Relaxed structures: amorphous SiO2/HfO2 with an oxide layer of 75% Cs and 25% Dy

Each slab has the added oxide between SiO2 below and HfO2 above. Learned potentials melted, quenched and relaxed it. DFT then relaxed only its middle, for up to 12 steps.

A slab (Cs6Dy2Hf24O102Si24), relaxed in r2SCAN:
158
Lattice="10.5 0 0 0 10.5 0 0 0 30" pbc="T T F"
O 0.8 4.905 5.205
O 2.121 7.28 5.189
O 3.674 9.359 5.494
O 4.831 1.484 5.599
O 0.813 2.128 5.551
O 10.127 7.461 5.56
O 3.021 3.514 5.666
Si 0.868 6.426 5.773
O 6.137 9.443 5.83
Si 1.425 3.586 5.954
O 0.05 10.174 5.963
Si 4.831 10.38 6.073
Si 3.241 7.932 6.161
O 5.405 4.219 6.339
O 4.287 6.705 6.345
Si 4.372 2.923 6.354
Si 9.913 8.779 6.514
O 6.742 6.724 6.582
Si 0.687 0.964 6.7
O 8.355 8.876 6.744
Si 6.857 8.357 6.825
Si 5.452 5.758 6.952
O 2.126 0.716 7.443
O 1.055 6.288 7.391
O 1.073 3.748 7.529
O 2.691 8.242 7.678
O 4.603 10.493 7.665
O 10.264 1.556 7.924
O 4.023 2.496 7.897
O 0.096 8.623 7.976
Si 3.498 0.993 8.295
Si 1.317 7.613 8.281
O 6.269 8.581 8.311
O 5.309 5.519 8.559
Si 0.381 2.865 8.683
O 9.477 3.608 9.098
O 7.619 0.137 9.616
Si 6.793 9.329 9.674
O 3.322 0.655 9.845
O 1.302 7.36 9.859
O 1.268 2.848 10.041
Si 4.987 5.474 10.142
O 3.568 6.194 10.314
O 8.443 5.604 10.394
Si 8.752 4.022 10.468
O 7.698 8.183 10.499
O 5.362 9.442 10.531
Cs 10.178 10.139 10.661
O 7.434 3.156 10.83
O 4.947 3.967 10.769
Si 4.414 0.164 10.957
Si 2.187 6.608 11.001
O 6.026 6.281 11.076
Si 7.578 6.732 11.175
O 5.341 1.437 11.303
O 1.478 5.225 11.448
Si 5.964 2.912 11.481
Si 0.99 3.67 11.47
O 9.856 3.719 11.633
O 2.364 7.673 12.189
O 3.566 10.17 12.239
O 1.588 2.875 12.694
O 8.039 6.875 12.701
O 6.171 3.03 13.089
Si 2.642 9.026 13.108
O 1.326 9.923 13.377
Cs 6.333 9.354 13.501
Dy 2.222 1.349 14.037
Cs 9.093 2.334 14.09
Si 8.588 6.47 14.226
O 10.098 6.798 14.45
O 3.461 8.678 14.413
O 4.206 1.969 14.559
Si 5.445 2.957 14.566
O 8.037 4.967 14.598
Cs 2.339 5.613 14.818
O 5.206 4.489 15.019
O 7.479 7.287 15.224
O 1.048 1.753 15.719
O 6.524 2.338 15.688
Hf 6.581 5.636 15.928
Cs 0.54 8.752 16.239
Cs 4.688 9.742 16.841
O 5.058 6.537 16.915
Hf 7.014 2.695 17.544
O 7.557 4.66 17.48
Dy 0.765 2.623 17.599
O 1.612 4.583 17.601
O 8.707 1.633 17.655
O 5.202 3.77 18.323
O 2.852 2.226 18.569
Hf 4.602 6.08 18.732
O 2.748 7.037 18.722
O 6.998 9.19 18.732
O 6.31 1.3 18.85
O 9.809 4.03 18.851
O 10.075 6.683 18.931
O 9.931 9.518 18.955
Hf 8.34 0.137 19.071
O 2.935 9.95 19.123
Si 3.936 3.252 19.2
Hf 1.288 5.53 19.273
Hf 8.403 5.576 19.293
O 6.53 6.38 19.266
O 0.639 1.665 19.793
O 3.389 4.681 19.754
Hf 2.454 0.927 20.237
Hf 2.836 8.327 20.347
O 4.658 7.48 20.373
Hf 6.613 8.197 20.397
O 8.171 1.725 20.523
O 4.346 2.317 20.511
Hf 10.04 8.226 20.452
Hf 9.823 3.02 20.569
O 8.347 7.163 20.706
Hf 6.113 1.389 20.837
O 1.246 7.192 20.769
O 0.916 4.378 20.927
O 8.29 4.451 20.934
O 8.081 9.717 20.994
O 1.336 9.82 21.042
O 4.995 10.178 21.002
O 2.939 3.205 22.599
O 6.437 3.207 22.601
O 9.938 3.201 22.603
O 2.939 8.453 22.615
O 6.437 8.454 22.615
O 9.938 8.45 22.613
O 2.939 0.479 22.802
O 6.442 0.479 22.804
O 9.939 0.474 22.807
O 2.938 5.731 22.8
O 6.444 5.731 22.805
O 9.941 5.729 22.8
Hf 1.189 4.617 23.085
Hf 4.69 4.619 23.085
Hf 8.191 4.617 23.088
Hf 1.19 9.865 23.098
Hf 4.689 9.866 23.098
Hf 8.188 9.864 23.1
Hf 2.94 1.956 24.184
Hf 6.44 1.955 24.185
Hf 9.94 1.95 24.187
Hf 2.94 7.198 24.194
Hf 6.441 7.2 24.196
Hf 9.941 7.197 24.194
O 1.19 0.807 24.617
O 4.69 0.808 24.615
O 8.19 0.806 24.62
O 1.192 3.245 24.555
O 4.686 3.247 24.556
O 8.185 3.244 24.558
O 1.189 6.051 24.616
O 4.689 6.052 24.614
O 8.195 6.051 24.618
O 1.19 8.492 24.57
O 4.688 8.492 24.57
O 8.185 8.491 24.571

A slab (Cs6Dy2Hf24O102Si24), relaxed in r2SCAN:
158
Lattice="10.5 0 0 0 10.5 0 0 0 30" pbc="T T F"
O 8.537 1.519 5.16
O 7.627 9.33 5.197
O 7.318 6.586 5.262
O 8.149 4.062 5.435
O 9.685 7.836 5.393
O 0.241 3.421 5.503
O 1.026 5.926 5.667
Si 9.214 2.897 5.82
O 5.529 4.662 5.807
Si 8.112 7.9 5.827
Si 7.677 0.293 5.891
Si 7.079 5.138 5.997
O 2.837 4.144 6.055
Si 0.442 7.311 6.245
O 6.146 0.677 6.325
Si 1.261 4.443 6.304
O 1.574 8.473 6.511
Si 4.309 4.074 6.733
O 4.557 2.524 7.045
O 8.451 0.153 7.309
O 9.367 2.627 7.417
O 7.882 7.853 7.448
Si 5.653 1.527 7.644
O 7.405 5.312 7.589
O 10.353 6.924 7.696
O 3.285 7.091 7.809
O 0.984 4.418 7.924
Si 2.449 8.462 7.895
Si 8.473 1.536 8.177
O 7.002 2.208 8.247
O 4.376 4.827 8.168
O 3.362 9.729 8.243
Si 7.291 6.694 8.437
O 5.745 7.101 8.585
Si 4.351 6.326 8.743
O 5.218 0.699 8.95
Si 0.097 7.528 9.182
O 1.493 8.343 9.186
Si 3.766 0.21 9.427
Si 0.533 4.553 9.494
O 9.112 0.921 9.556
O 2.845 1.531 9.587
O 9.604 8.695 9.734
O 8.072 6.657 9.829
O 9.665 3.845 10.009
O 0.373 6.133 9.991
O 1.812 3.911 10.27
O 3.895 6.324 10.313
Si 9.519 10.151 10.481
O 3.836 9.804 10.73
Si 2.638 2.628 10.765
O 0.451 10.344 11.211
O 4.031 3.084 11.437
Si 7.675 6.544 11.421
O 6.13 6.944 11.474
Si 9.047 3.814 11.577
O 8.436 10.014 11.698
O 7.93 5.011 11.765
Si 4.613 6.581 11.758
O 1.82 1.878 11.948
O 8.334 2.435 11.941
Si 3.885 9.527 12.322
Si 1.206 0.441 12.511
O 10.288 4.229 12.518
O 8.379 7.547 12.463
O 3.958 7.884 12.501
O 4.514 5.306 12.741
Cs 1.158 6.862 12.698
Dy 6.855 1.123 12.835
O 2.412 9.922 12.93
Si 4.337 3.653 12.966
O 5.033 10.39 12.967
Si 8.663 9.072 13.119
O 5.602 2.863 13.563
O 0.448 1.01 13.787
O 10.074 8.88 13.808
Dy 0.884 3.11 13.898
O 3.04 3.57 13.941
O 7.619 9.907 14.039
O 10.249 3.629 15.633
Cs 4.087 0.953 15.826
Cs 9.982 0.139 16.203
Cs 10.129 6.84 16.161
Cs 4.537 4.998 16.294
O 1.675 1.998 17.288
O 1.663 5.131 17.312
Hf 0.505 3.576 17.401
Cs 6.99 8.823 17.632
O 5.988 0.626 18.684
O 6.581 3.562 18.836
O 9.319 3.67 18.794
O 3.821 4.01 18.831
O 8.721 6.753 18.802
O 8.773 0.383 18.893
O 0.983 7.237 18.92
O 0.924 10.353 18.936
O 3.587 7.162 18.996
O 3.444 10.435 18.964
Hf 2.126 1.536 19.261
Hf 2.275 5.456 19.296
Hf 7.417 1.793 19.389
O 1.397 3.515 19.367
Hf 7.806 5.136 19.367
Hf 2.163 8.801 19.489
O 6.06 5.623 20.25
O 5.898 8.834 20.263
Hf 4.939 0.136 20.381
Hf 4.895 3.673 20.404
Hf 10.044 7.179 20.486
Hf 9.948 10.482 20.482
Hf 4.849 7.226 20.593
O 0.738 1.635 20.75
Hf 10.33 3.508 20.669
O 0.734 5.437 20.705
O 3.529 1.926 20.774
O 6.051 1.879 20.865
O 0.77 8.803 20.909
O 8.755 1.946 20.999
O 8.758 5.204 21.035
O 3.547 5.343 21.009
O 3.463 8.85 21.046
O 8.787 8.799 20.986
O 4.65 0.109 22.642
O 4.653 3.598 22.643
O 4.651 7.103 22.646
O 9.905 0.1 22.665
O 9.905 3.594 22.664
O 9.904 7.098 22.667
O 2.122 0.102 22.845
O 7.378 0.098 22.849
O 2.124 3.601 22.847
O 2.121 7.102 22.843
O 7.378 3.595 22.851
O 7.378 7.099 22.854
Hf 8.496 1.847 23.146
Hf 3.241 1.852 23.126
Hf 8.493 5.347 23.148
Hf 3.24 5.352 23.127
Hf 8.494 8.85 23.148
Hf 3.239 8.853 23.124
Hf 0.66 0.1 24.247
Hf 5.901 0.1 24.23
Hf 0.66 3.598 24.246
Hf 5.901 3.597 24.232
Hf 0.66 7.099 24.246
Hf 5.901 7.1 24.233
O 4.609 1.856 24.602
O 9.865 1.851 24.623
O 9.863 5.349 24.623
O 4.608 5.354 24.6
O 4.609 8.859 24.596
O 9.864 8.851 24.623
O 1.809 1.848 24.663
O 7.051 1.846 24.665
O 7.047 5.347 24.664
O 1.807 5.351 24.661
O 1.808 8.849 24.662
O 7.048 8.85 24.666

A slab (Cs6Dy2Hf24O102Si24), relaxed in r2SCAN:
158
Lattice="10.5 0 0 0 10.5 0 0 0 30" pbc="T T F"
O 0.289 7.352 5.238
O 8.168 8.371 5.236
O 7.539 0.433 5.396
O 8.546 5.795 5.445
O 2.95 8.216 5.442
O 5.524 9.154 5.367
O 7.878 3.098 5.771
Si 9.219 7.242 5.77
Si 7.068 9.426 5.838
O 3.415 0.221 6.098
O 10.325 4.081 6.143
Si 4.06 9.236 6.097
O 9.895 1.526 6.165
Si 1.636 7.568 6.164
Si 8.265 1.59 6.273
O 1.94 2.366 6.291
Si 8.732 4.411 6.264
Si 0.412 2.685 6.707
O 2.099 6.208 6.937
Si 2.875 1.327 7.142
O 9.375 7.399 7.388
O 1.203 8.597 7.354
O 7.112 9.356 7.47
O 4.313 8.902 7.648
O 4.19 2.051 7.788
O 8.316 4.594 7.808
O 7.849 1.303 7.852
O 9.588 9.929 8.101
Si 10.303 8.498 8.151
O 1.874 0.763 8.332
O 0.317 2.795 8.336
O 5.764 4.244 8.337
O 3.12 4.274 8.362
Si 2.657 5.803 8.411
Si 8.041 10.284 8.437
Si 4.426 3.384 8.69
O 3.954 6.67 8.867
Si 7.273 4.342 9.005
Si 4.229 8.255 9.082
Si 0.941 1.666 9.34
O 1.544 6.008 9.588
O 10.466 8.11 9.689
O 7.529 3.007 9.924
O 2.989 8.873 9.895
O 7.531 5.572 10.039
O 5.545 8.518 9.97
O 7.578 10.115 9.974
O 10.355 0.913 10.28
O 4.577 3.064 10.258
O 1.998 2.292 10.411
Si 0.635 6.946 10.57
O 5.25 0.567 10.817
Si 6.23 9.746 10.809
O 9.973 6.079 11.264
Si 4.915 2.022 11.448
Si 7.723 2.847 11.533
Si 8.37 5.715 11.473
Si 2.632 8.961 11.463
O 1.596 7.691 11.69
O 2.121 10.445 11.739
Cs 4.813 5.907 11.829
Si 10.01 0.817 11.932
Si 2.121 1.564 11.87
O 8.574 1.607 12.039
O 8.421 4.179 12.094
O 6.212 2.668 12.199
O 6.409 9.296 12.34
O 3.591 2.035 12.413
O 3.88 8.749 12.441
O 7.569 6.595 12.463
O 0.708 1.845 12.61
O 9.937 9.96 12.682
Si 5.178 9.107 13.456
O 5.282 7.737 14.285
O 5.058 10.428 14.324
Cs 8.636 8.073 14.458
Cs 1.584 9.108 14.701
Cs 6.623 4.777 14.811
Cs 1.465 4.809 14.877
Cs 8.395 1 15.571
O 2.451 1.257 15.632
O 3.892 5.784 16.172
Dy 4.414 0.667 16.337
Hf 4.923 7.513 16.341
O 6.754 8.346 16.543
O 3.753 9.062 16.559
O 6.715 2.875 16.726
O 0.312 10.114 17.002
Hf 1.387 1.256 17.281
O 1.52 3.295 17.291
Dy 3.479 4.439 18.023
O 2.936 0.603 18.149
O 5.538 5.343 18.219
O 8.792 7.683 18.248
O 5.523 10.447 18.221
O 8.73 4.798 18.263
O 1.498 5.58 18.28
O 8.543 10.277 18.305
O 5.084 7.859 18.41
Hf 6.734 3.726 18.47
Hf 7.033 8.893 18.478
Hf 0.062 4.077 18.591
O 1.738 8.341 18.607
Hf 10.3 8.982 18.677
O 10.152 2.11 18.753
O 4.831 2.753 18.806
Hf 3.544 9.191 18.818
O 7.235 2.262 19.763
Hf 8.805 0.977 19.898
Hf 5.408 1.11 19.903
Hf 8.671 6.324 19.87
Hf 5.253 6.432 19.966
Hf 1.788 6.663 19.976
O 7.024 7.544 20.035
O 3.509 5.128 20.157
O 10.406 7.428 20.151
O 3.539 7.66 20.27
O 10.345 10.171 20.28
O 10.497 4.856 20.372
O 7.006 5.019 20.358
O 3.865 10.342 20.393
O 7.026 10.269 20.363
O 1.797 0.939 22.022
O 5.294 0.936 22.021
O 8.797 0.934 22.021
O 1.79 6.188 22.017
O 5.296 6.185 22.019
O 8.799 6.184 22.019
O 1.795 3.661 22.212
O 5.297 3.659 22.212
O 8.796 3.656 22.208
O 1.797 8.913 22.213
O 5.296 8.909 22.211
O 8.796 8.909 22.21
Hf 0.045 4.779 22.501
Hf 3.546 4.777 22.5
Hf 7.048 4.776 22.501
Hf 0.047 10.029 22.504
Hf 3.547 10.03 22.505
Hf 7.047 10.027 22.503
Hf 1.795 2.194 23.605
Hf 5.296 2.192 23.604
Hf 8.796 2.192 23.603
Hf 1.794 7.441 23.601
Hf 5.295 7.442 23.601
Hf 8.796 7.441 23.602
O 0.046 0.901 23.976
O 3.547 0.902 23.977
O 7.045 0.9 23.973
O 0.044 3.343 24.03
O 3.545 3.344 24.03
O 7.047 3.342 24.031
O 0.045 6.15 23.975
O 3.542 6.152 23.968
O 7.048 6.15 23.971
O 0.045 8.592 24.031
O 3.546 8.592 24.03
O 7.045 8.591 24.03

A slab (Cs6Dy2Hf24O102Si24), relaxed in r2SCAN:
158
Lattice="10.5 0 0 0 10.5 0 0 0 30" pbc="T T F"
O 8.62 4.161 5.081
O 0.747 5.16 5.239
O 5.714 4.137 5.273
O 2.702 7.331 5.366
O 5.277 7.773 5.553
O 3.892 2.138 5.701
O 7.341 6.293 5.69
Si 7.195 4.681 5.751
Si 10.064 4.243 5.9
O 3.81 9.864 5.878
O 3.202 4.806 5.989
Si 2.022 5.938 5.956
Si 4.367 3.67 6.124
Si 3.845 8.242 6.121
O 0.061 2.708 6.25
O 7.486 8.92 6.339
Si 6.628 7.547 6.407
O 9.301 0.423 6.519
Si 3.911 0.792 6.659
Si 8.727 9.537 7.17
O 7.202 4.192 7.289
O 1.394 6.51 7.338
O 9.757 8.275 7.252
Si 9.943 1.676 7.374
O 9.688 4.899 7.352
O 2.667 0.768 7.669
O 5.21 1.019 7.655
O 4.679 3.568 7.713
O 3.847 7.892 7.725
O 6.277 7.185 7.973
Si 0.535 7.675 8.059
Si 8.517 4.153 8.209
O 8.979 2.593 8.325
O 1.433 8.998 8.303
O 0.371 0.977 8.505
Si 5.148 2.332 8.641
O 8.257 10.079 8.621
Si 1.675 0.043 8.706
Si 4.896 7.31 8.831
Cs 1.582 3.672 9.061
O 6.543 2.625 9.413
O 8.319 5.007 9.509
O 4.254 5.953 9.519
O 0.08 7.028 9.467
O 4.063 2.236 9.828
O 4.977 8.359 10.049
O 2.26 0.194 10.171
Si 8.389 9.924 10.261
O 7.661 8.504 10.546
O 7.626 0.759 10.896
Si 7.07 2.261 10.928
O 1.915 5.818 10.856
O 9.839 9.86 10.931
Si 3.523 5.743 10.992
Si 0.495 6.642 11.002
Si 8.411 5.003 11.117
Si 4.205 2.652 11.405
O 8.085 3.428 11.472
O 3.846 4.23 11.502
O 9.928 5.463 11.478
O 7.33 6.061 11.67
Si 4.703 8.336 11.671
Si 2.606 0.165 11.765
O 5.733 2.361 11.869
O 3.97 6.912 11.983
Si 7.51 7.706 11.982
O 0.677 7.875 11.97
O 3.882 9.675 11.984
O 3.176 1.682 12.164
O 6.071 8.289 12.513
Si 10.303 9.307 12.565
O 1.349 10.316 12.638
O 8.724 8.003 12.931
Cs 5.62 0.465 14.609
O 4.241 8.613 14.899
Cs 0.913 5.434 15.206
O 3.913 4.995 15.746
Cs 1.411 10.16 15.685
Cs 8.184 8.529 16.008
Cs 7.471 4.179 16.117
O 4.138 9.358 16.193
Dy 4.129 7.136 16.503
O 9.222 1.153 17.014
O 9.304 6.194 17.089
Dy 3.934 3.56 17.197
O 2.079 6.957 17.337
O 6.099 6.752 17.351
O 2.386 2.098 17.509
O 5.596 2.174 17.483
Hf 9.279 0.881 18.819
O 3.992 5.055 18.927
Hf 9.322 6.09 18.936
O 0.643 10.241 18.915
O 7.411 10.226 18.898
O 0.705 5.007 19.016
O 7.44 4.979 19.024
O 4.105 7.66 18.994
Hf 5.924 1.175 19.119
O 4.032 0.214 19.167
Hf 2.119 1.185 19.18
Hf 2.184 6.59 19.203
Hf 5.952 6.572 19.252
O 7.865 2.158 19.64
O 0.196 7.477 19.616
O 7.899 7.481 19.59
O 0.19 2.167 19.68
O 2.562 2.74 20.402
O 5.516 2.745 20.355
Hf 4.061 9.117 20.517
Hf 0.701 3.843 20.59
Hf 7.385 3.814 20.596
Hf 0.664 9.14 20.629
Hf 7.427 9.148 20.627
Hf 4.033 4.062 20.678
O 2.366 7.995 20.738
O 5.755 7.988 20.795
O 9.297 4.739 20.968
O 9.291 10.066 21.015
O 2.299 5.208 21.115
O 5.795 5.202 21.089
O 2.245 10.469 21.093
O 5.846 10.483 21.075
O 0.541 3.957 22.742
O 4.04 3.963 22.74
O 7.548 3.957 22.742
O 4.043 9.211 22.748
O 0.545 9.206 22.75
O 7.553 9.206 22.751
O 0.54 1.234 22.945
O 4.042 1.236 22.94
O 7.545 1.233 22.944
O 0.543 6.485 22.943
O 4.044 6.489 22.935
O 7.545 6.486 22.94
Hf 2.291 0.123 23.233
Hf 5.792 0.124 23.232
Hf 9.294 0.121 23.236
Hf 2.294 5.375 23.224
Hf 5.793 5.376 23.223
Hf 9.294 5.372 23.228
Hf 0.541 2.712 24.33
Hf 4.041 2.712 24.324
Hf 7.542 2.71 24.328
Hf 0.544 7.958 24.335
Hf 4.045 7.959 24.33
Hf 7.547 7.957 24.334
O 2.291 4.007 24.699
O 5.79 4.006 24.694
O 9.292 4.006 24.704
O 2.292 9.255 24.706
O 5.795 9.255 24.704
O 9.297 9.253 24.713
O 2.292 1.566 24.755
O 5.79 1.566 24.753
O 9.29 1.564 24.758
O 2.297 6.812 24.752
O 5.794 6.813 24.751
O 9.293 6.811 24.756

A slab (Cs6Dy2Hf24O102Si24), relaxed in r2SCAN:
158
Lattice="10.5 0 0 0 10.5 0 0 0 30" pbc="T T F"
O 6.755 5.609 5.221
O 3.919 6.022 5.211
O 9.316 6.219 5.228
O 10.026 8.776 5.227
O 8.464 3.611 5.395
O 1.366 6.71 5.393
O 8.96 0.891 5.61
Si 8.218 5.173 5.794
Si 10.4 7.28 5.795
O 2.693 2.35 5.908
Si 5.292 5.45 5.894
O 5.055 3.831 5.962
O 0.951 0.298 6.075
Si 9.948 10.167 6.077
Si 2.692 6.386 6.245
Si 8.991 2.382 6.314
O 4.995 1.237 6.602
Si 4.161 2.634 6.579
O 0.071 2.704 6.586
Si 1.38 1.749 6.673
O 3.12 7.67 7.139
O 5.299 9.043 7.213
O 2.547 5.173 7.338
O 5.401 6.365 7.261
O 8.339 5.241 7.413
O 10.437 7.407 7.426
O 9.418 9.768 7.576
Si 5.199 0.071 7.728
O 8.08 2.36 7.668
Si 4.609 7.704 7.796
O 3.86 3.095 8.101
O 1.715 1.569 8.236
O 6.625 0.3 8.436
Si 9.597 8.398 8.425
O 3.906 0.121 8.706
Si 3.162 4.442 8.666
O 8.208 7.57 8.695
Si 7.494 1.541 8.883
Si 8.342 5.941 8.854
O 5.013 8.117 9.318
O 3.92 5.613 9.465
O 8.749 0.943 9.647
O 1.963 3.81 9.585
O 6.99 5.457 9.636
O 10.417 8.859 9.733
Si 1.716 2.212 9.779
O 6.6 2.492 9.843
Si 4.018 9.308 9.898
O 9.534 5.788 9.999
O 3.018 8.098 10.454
O 2.949 1.687 10.736
O 0.33 1.979 10.684
Si 3.743 6.593 10.787
Si 9.373 1.307 11.064
Si 6.6 5.686 11.196
O 4.59 10.119 11.153
Si 0 9.175 11.321
Si 6.653 2.659 11.448
O 5.272 6.574 11.446
Si 9.464 6.227 11.616
Si 3.99 0.998 11.787
O 2.776 5.89 11.803
O 1.428 9.713 11.807
O 9.484 10.367 11.797
O 8.192 2.167 11.876
O 6.429 4.201 11.88
O 7.858 6.401 11.937
O 10.11 7.741 11.991
O 5.358 1.882 12.11
O 10.28 5.344 12.632
O 3.213 0.591 13.146
Dy 1.579 6.564 13.345
Si 1.964 9.942 13.392
O 2.541 8.5 13.823
Cs 0.87 2.904 14.068
O 0.86 0.007 14.36
Cs 5.362 8.072 14.705
O 2.377 5.303 14.76
Cs 5.138 3.613 15.039
Cs 9.236 7.83 15.685
Cs 8.857 0.839 16.138
O 10.002 3.519 16.601
O 7.428 5.878 16.557
Hf 2.614 5.38 16.698
O 4.366 6.168 16.676
O 2.283 3.346 16.876
O 6.678 9.537 16.922
O 1.186 6.731 17.055
Cs 2.023 9.768 17.095
O 7.066 2.914 17.273
Hf 8.389 4.396 17.316
Hf 0.951 3.2 18.305
Dy 5.829 6.419 18.292
O 10.436 1.49 18.608
O 9.855 8.131 18.616
O 4.587 8.369 18.598
O 4.789 4.383 18.684
Hf 6.182 9.702 18.727
O 5.168 1.145 18.841
O 9.966 4.754 18.766
O 2.058 5.024 18.924
Hf 0.598 6.607 18.988
Hf 6.156 2.924 19.069
O 7.351 4.881 19.151
O 7.067 7.934 19.489
O 7.959 10.368 19.577
O 2.495 2.663 19.78
O 2.598 10.097 19.903
O 1.925 7.39 20.12
Hf 9.343 1.19 20.242
O 7.804 2.648 20.207
Hf 3.573 4.551 20.244
Hf 8.825 8.463 20.238
Hf 3.692 1.111 20.341
Hf 3.607 8.356 20.342
Hf 8.85 4.504 20.459
O 4.577 6.363 20.642
O 9.743 6.456 20.742
O 4.905 2.993 20.847
O 10.231 3.059 20.846
O 4.996 9.935 20.875
O 10.129 9.955 20.895
O 3.667 1.211 22.475
O 8.917 1.216 22.473
O 3.671 4.712 22.476
O 8.92 4.717 22.474
O 3.673 8.217 22.478
O 8.924 8.21 22.476
O 0.942 1.211 22.669
O 6.192 1.212 22.672
O 0.946 4.712 22.671
O 6.196 4.713 22.67
O 0.951 8.211 22.669
O 6.198 8.21 22.671
Hf 5.077 2.963 22.959
Hf 10.328 2.962 22.956
Hf 5.081 6.461 22.96
Hf 10.33 6.463 22.96
Hf 5.079 9.96 22.96
Hf 10.331 9.96 22.956
Hf 2.413 1.21 24.058
Hf 7.662 1.212 24.057
Hf 2.413 4.709 24.059
Hf 7.665 4.712 24.059
Hf 2.417 8.21 24.061
Hf 7.667 8.211 24.06
O 3.705 2.961 24.428
O 8.955 2.964 24.425
O 3.708 6.459 24.429
O 8.959 6.462 24.431
O 3.708 9.963 24.433
O 8.957 9.964 24.424
O 1.264 2.959 24.485
O 6.515 2.963 24.486
O 1.267 6.462 24.489
O 6.518 6.461 24.488
O 1.266 9.96 24.485
O 6.517 9.96 24.486

A slab (Cs6Dy2Hf24O102Si24), relaxed in r2SCAN:
158
Lattice="10.5 0 0 0 10.5 0 0 0 30" pbc="T T F"
O 10.09 9.16 5.131
O 9.346 1.275 5.215
O 10.116 6.56 5.2
O 9.196 4.045 5.347
O 2.081 8.043 5.44
Si 0.441 7.893 5.712
O 7.469 5.895 5.881
Si 9.2 10.285 5.907
Si 9.087 5.543 5.992
O 4.703 9.292 6.031
O 7.614 9.796 6.003
Si 9.341 2.633 6.136
O 5.853 1.203 6.197
O 4.55 5.86 6.187
Si 3.198 8.731 6.512
Si 6.062 10.117 6.542
O 5.995 3.833 6.658
Si 6.083 5.442 6.654
O 0.166 2.857 7.038
Si 6.465 2.39 7.14
O 8.076 2.392 7.115
O 2.293 9.936 7.107
O 10.027 10.475 7.312
Si 3.392 6.002 7.389
O 0.282 7.858 7.354
O 1.754 5.787 7.455
O 9.614 5.577 7.568
O 3.493 7.612 7.665
Si 1.002 10.329 8.006
O 6.267 6.156 8.097
Si 0.398 6.431 8.164
O 6.15 9.936 8.159
O 3.85 4.76 8.358
O 1.461 1.271 8.588
Si 0.568 2.601 8.58
O 6.029 2.026 8.658
Si 6.275 0.563 9.301
O 1.47 3.77 9.254
O 9.698 2.463 9.414
O 0.836 9.505 9.391
Si 3.025 4.132 9.693
Si 6.621 6.12 9.676
O 0.226 6.563 9.748
O 7.788 0.494 9.887
O 8.077 6.815 9.889
O 3.642 2.705 10.168
O 5.407 7.01 10.264
O 5.156 0.465 10.435
Si 8.892 1.535 10.442
O 6.67 4.631 10.387
Si 9.462 6.991 10.736
O 2.918 5.162 10.941
Si 0.292 9.7 10.895
O 9.664 8.569 11.126
O 10.007 0.625 11.207
Si 4.423 1.741 11.204
O 8.176 2.571 11.441
Si 6.889 3.613 11.677
O 5.659 2.557 11.849
Si 5.108 7.539 11.768
O 3.995 8.726 11.773
O 1.506 9.656 11.935
O 9.397 6.179 12.096
O 3.499 0.875 12.22
O 6.527 7.95 12.378
Cs 0.415 3.656 12.516
Si 3.024 9.821 12.513
Si 3.284 5.244 12.615
O 4.618 6.254 12.652
O 7.217 4.371 13.018
O 3.403 3.771 13.154
Cs 7.194 10.472 13.232
Dy 7.683 6.448 13.402
O 2.27 6.11 13.558
O 3.017 9.561 14.084
Dy 3.335 7.571 14.865
O 8.002 8.062 15.012
O 5.403 7.643 15.423
O 7.302 5.707 15.565
Cs 2.572 4.127 16.041
Si 6.892 7.32 15.97
Cs 4.555 0.523 16.124
Cs 9.555 0.076 16.669
Hf 7.592 4.077 16.736
O 2.476 7.569 16.797
O 6.163 2.824 16.934
O 9.362 3.278 16.857
Cs 10.109 6.952 17.18
O 7.11 7.447 17.543
O 1.042 1.827 18.358
O 7.511 4.648 18.579
O 1.041 9.276 18.627
Hf 2.762 8.167 18.697
O 4.4 9.484 18.669
O 4.212 1.677 18.791
O 4.187 4.168 18.815
O 0.884 4.314 18.811
O 4.478 6.966 18.824
O 7.523 9.757 18.778
O 7.883 2.059 18.943
Hf 9.835 2.863 18.895
Hf 5.955 2.815 19.092
Hf 6.089 8.28 19.109
Hf 2.552 2.791 19.322
O 9.535 6.488 19.975
O 2.289 6.612 19.959
O 9.829 1.296 20.192
Hf 4.326 5.546 20.231
Hf 7.931 0.363 20.32
Hf 0.794 10.375 20.278
Hf 4.288 0.221 20.355
Hf 0.713 5.491 20.405
Hf 7.871 5.474 20.388
O 6.325 6.699 20.409
O 6.032 1.359 20.516
O 2.469 1.312 20.624
O 9.518 4.001 20.714
O 6.038 4.133 20.73
O 2.665 9.271 20.741
O 2.561 4.163 20.847
O 5.952 9.352 20.851
O 9.56 9.425 20.853
O 0.799 5.245 22.45
O 4.315 5.242 22.451
O 7.803 5.247 22.453
O 0.804 10.497 22.453
O 4.316 10.492 22.457
O 7.815 10.496 22.454
O 0.804 2.721 22.643
O 4.307 2.715 22.641
O 7.805 2.72 22.645
O 0.81 7.971 22.639
O 4.312 7.968 22.645
O 7.811 7.97 22.65
Hf 2.556 3.835 22.931
Hf 6.056 3.838 22.936
Hf 9.554 3.839 22.934
Hf 2.561 9.087 22.936
Hf 6.063 9.087 22.939
Hf 9.56 9.091 22.936
Hf 0.805 1.254 24.035
Hf 4.308 1.254 24.036
Hf 7.808 1.254 24.036
Hf 0.807 6.505 24.03
Hf 4.309 6.501 24.033
Hf 7.809 6.502 24.037
O 2.557 5.212 24.395
O 6.058 5.212 24.409
O 9.554 5.213 24.405
O 2.558 10.462 24.403
O 6.064 10.463 24.408
O 9.56 10.463 24.41
O 2.557 2.403 24.461
O 6.053 2.405 24.465
O 9.555 2.405 24.463
O 2.558 7.652 24.461
O 6.058 7.653 24.466
O 9.563 7.654 24.463
